Relaxed point defects in Ag2MgBr4 (I-42m)

Each is one defect in a periodic cell, named by the atoms that it adds and removes. Nearby atoms may have rearranged, and its site needn't be the most stable one. Unless it was free, the lattice is the bulk crystal's, which may come from another functional.

One Mg vacancy (Ag18Br36Mg8, net moment 1.7 μB), relaxed in r2SCAN+rVV10:
62
Lattice="0 0 -11.8694 8.9061 -8.9061 -5.9347 -17.8121 0 11.8694" pbc="T T T"
Br 7.465 -7.465 -13.37
Br 4.394 -4.394 -13.12
Br 1.708 -1.708 -12.863
Mg 5.983 -5.983 -11.997
Br -1.307 -1.307 -10.99
Br -1.529 -7.46 -10.594
Br 4.522 -7.477 -10.582
Br 1.279 -4.434 -10.28
Ag 3.068 -5.925 -8.98
Ag -0.509 -2.669 -9.005
Ag -2.669 -0.509 -9.005
Ag -2.939 -5.969 -8.856
Ag 6.261 -8.602 -8.828
Br -4.534 -7.502 -7.383
Br 1.441 -1.441 -7.436
Br 1.538 -7.4 -7.255
Br 4.512 -4.512 -7.185
Br -1.456 -4.41 -7.234
Br -4.41 -1.456 -7.234
Br 7.198 -7.198 -6.928
Mg 2.923 -2.923 -6.063
Mg -3.022 -8.883 -5.926
Mg -8.883 -3.022 -5.926
Mg -3.022 -3.022 -5.831
Br -7.599 -7.599 -5.055
Br -1.446 -7.377 -4.66
Br -7.377 -1.446 -4.66
Br -4.562 -4.562 -4.603
Br 1.429 -4.384 -4.647
Br -1.494 -1.494 -4.522
Br 4.473 -7.627 -4.345
Br -10.185 -4.473 -4.345
Ag -6.237 -8.397 -3.07
Ag -8.397 -6.237 -3.07
Ag 2.981 -5.839 -3.045
Ag -11.974 -2.981 -3.045
Ag -2.937 -5.967 -2.921
Ag -5.967 -2.937 -2.921
Ag 0.304 -2.645 -2.893
Ag -8.906 0 -2.943
Br -1.404 -4.372 -1.449
Br -4.372 -1.404 -1.449
Br -4.496 -7.45 -1.3
Br 1.507 -7.368 -1.32
Br -7.45 -4.496 -1.3
Br -10.444 -1.507 -1.32
Mg -0.023 -5.884 0.009
Mg -5.884 -0.023 0.009
Mg -5.884 -5.884 0.104
Br -10.335 -4.522 1.287
Br -4.344 -4.344 1.332
Br -7.46 -1.529 1.275
Br -7.412 -7.412 1.413
Br -13.379 -1.279 1.589
Ag -11.887 -3.068 2.889
Ag -9.21 -6.261 3.041
Ag -5.969 -2.939 3.014
Ag -8.906 0 2.992
Br -7.502 -4.534 4.486
Br -10.413 -1.538 4.615
Br -13.428 -1.429 7.222
Ag -15.167 -0.304 8.976

Se in place of one Br atom (Ag16Br31Mg8Se, charge -1), loosely relaxed in r2SCAN+rVV10:
56
Lattice="-11.8748 0 0 0 -11.8748 0 -5.9374 -5.9374 11.8694" pbc="T T T"
Mg -5.884 -5.883 0.025
Mg -5.989 -11.884 0.072
Mg -11.701 -11.7 0.112
Mg -11.879 -6.003 0.074
Se -10.078 -10.063 0.965
Br -4.461 -10.344 1.339
Br -7.386 -7.376 1.323
Br -10.345 -4.465 1.339
Br -4.384 -4.374 1.337
Br -1.432 -1.423 1.303
Br -1.421 -7.522 1.433
Br -7.519 -1.418 1.427
Ag -9.547 -11.612 2.825
Ag -11.614 -9.546 2.835
Ag -2.922 -5.965 2.934
Ag -11.843 -2.926 2.948
Ag -5.98 -2.922 2.943
Ag -2.934 -11.839 2.958
Ag -6.078 -8.995 3.032
Ag -9.01 -6.076 3.043
Br -4.449 -13.329 4.625
Br -7.505 -10.544 4.628
Br -10.547 -7.515 4.635
Br -4.533 -7.365 4.58
Br -7.366 -4.542 4.588
Br -13.323 -4.447 4.623
Br -10.362 -13.344 4.664
Br -13.343 -10.367 4.671
Mg -14.82 -14.823 5.948
Mg -8.962 -8.968 5.891
Mg -2.987 -8.808 5.9
Mg -8.812 -2.991 5.899
Br -13.306 -13.301 7.24
Br -4.498 -10.356 7.167
Br -7.456 -7.457 7.222
Br -10.366 -4.496 7.166
Br -7.332 -13.376 7.254
Br -10.444 -10.441 7.302
Br -13.387 -7.32 7.263
Br -4.454 -4.457 7.255
Ag -11.721 -14.78 8.823
Ag -14.8 -11.726 8.83
Ag -8.844 -11.896 8.886
Ag -5.995 -8.955 8.914
Ag -11.901 -8.834 8.883
Ag -8.963 -5.995 8.908
Ag -5.954 -14.927 9.013
Ag -14.942 -5.943 9.036
Br -13.222 -16.309 10.422
Br -16.303 -13.249 10.435
Br -7.507 -16.375 10.573
Br -10.319 -13.362 10.606
Br -7.457 -10.404 10.637
Br -13.358 -10.323 10.597
Br -16.37 -7.517 10.588
Br -10.393 -7.466 10.637

Se in place of one Br atom (Ag16Br31Mg8Se, charge +1), relaxed in r2SCAN+rVV10:
56
Lattice="-11.8748 0 0 0 -11.8748 0 -5.9374 -5.9374 11.8694" pbc="T T T"
Mg -5.903 -5.9 0.038
Mg -6.037 -11.809 0.085
Mg -11.798 -6.032 0.113
Se -10.011 -10.105 0.926
Br -4.447 -10.36 1.347
Br -10.307 -4.443 1.332
Br -1.302 -1.399 1.312
Br -7.362 -7.421 1.363
Br -4.434 -4.365 1.373
Br -1.308 -7.633 1.507
Br -7.729 -1.234 1.495
Ag -11.597 -9.511 2.719
Ag -9.623 -11.629 2.823
Ag -2.936 -11.926 2.938
Ag -2.962 -6.006 2.912
Ag -6.117 -2.881 2.885
Ag -8.927 -6.012 3.035
Ag -11.814 -2.994 3.004
Ag -5.986 -8.998 3.078
Br -7.635 -10.491 4.532
Br -10.532 -7.534 4.509
Br -4.511 -13.331 4.562
Br -13.259 -10.396 4.552
Br -4.478 -7.416 4.63
Br -13.35 -4.478 4.59
Br -7.363 -4.501 4.624
Br -10.378 -13.313 4.68
Mg -14.789 -8.888 5.912
Mg -8.99 -8.906 5.927
Mg -3.003 -2.967 5.893
Mg -8.809 -14.853 5.977
Br -13.362 -13.339 7.228
Br -4.405 -10.453 7.208
Br -13.282 -7.364 7.199
Br -4.496 -4.472 7.23
Br -7.358 -13.278 7.268
Br -10.503 -10.387 7.292
Br -7.46 -7.446 7.28
Br -10.352 -4.492 7.253
Ag -11.762 -14.766 8.863
Ag -5.938 -14.821 8.912
Ag -8.948 -11.814 8.888
Ag -5.949 -9 8.866
Ag -14.851 -5.963 8.865
Ag -14.835 -11.901 8.962
Ag -11.959 -8.861 8.976
Ag -8.972 -6.041 9.016
Br -13.348 -16.274 10.463
Br -16.27 -7.512 10.5
Br -7.455 -16.299 10.557
Br -10.314 -13.359 10.625
Br -7.357 -10.491 10.627
Br -13.437 -10.357 10.641
Br -16.215 -13.5 10.653
Br -10.473 -7.463 10.73
Mg -17.656 -17.722 11.767

Se in place of one Br atom (Ag16Br31Mg8Se, atomic moments summing to 0.7 μB), relaxed in r2SCAN+rVV10:
56
Lattice="-11.8748 0 0 0 -11.8748 0 -5.9374 -5.9374 11.8694" pbc="T T T"
Mg -5.893 -5.893 0.029
Mg -6.01 -11.82 0.078
Mg -11.82 -6.015 0.077
Se -10.094 -10.086 0.902
Br -4.449 -10.323 1.337
Br -7.401 -7.393 1.325
Br -10.327 -4.449 1.338
Br -1.401 -1.388 1.303
Br -4.398 -4.39 1.366
Br -1.272 -7.629 1.491
Br -7.626 -1.276 1.485
Ag -9.544 -11.588 2.81
Ag -11.579 -9.541 2.825
Ag -2.884 -6.007 2.89
Ag -11.848 -2.938 2.95
Ag -6.02 -2.886 2.899
Ag -2.95 -11.839 2.962
Ag -6.045 -8.967 3.041
Ag -8.976 -6.04 3.046
Br -4.466 -13.328 4.597
Br -7.55 -10.514 4.576
Br -10.513 -7.551 4.585
Br -4.477 -7.389 4.573
Br -13.321 -4.464 4.593
Br -7.388 -4.487 4.585
Br -10.397 -13.297 4.651
Br -13.293 -10.401 4.66
Mg -8.841 -14.827 5.913
Mg -8.939 -8.945 5.937
Mg -14.823 -8.837 5.913
Mg -2.961 -2.966 5.912
Br -13.33 -13.329 7.235
Br -7.346 -13.313 7.225
Br -4.467 -10.369 7.194
Br -13.323 -7.33 7.229
Br -10.378 -4.465 7.196
Br -4.479 -4.479 7.211
Br -10.432 -10.429 7.315
Br -7.435 -7.438 7.262
Ag -5.951 -14.877 8.911
Ag -11.763 -14.775 8.871
Ag -8.859 -11.89 8.911
Ag -14.785 -11.761 8.866
Ag -5.997 -8.985 8.935
Ag -11.895 -8.845 8.903
Ag -8.988 -6 8.928
Ag -14.892 -5.942 8.927
Br -13.33 -16.27 10.48
Br -7.497 -16.307 10.537
Br -16.273 -13.329 10.473
Br -10.31 -13.373 10.631
Br -13.366 -10.314 10.619
Br -16.305 -7.5 10.551
Br -7.433 -10.441 10.678
Br -10.438 -7.433 10.677
Mg -17.704 -17.7 11.815
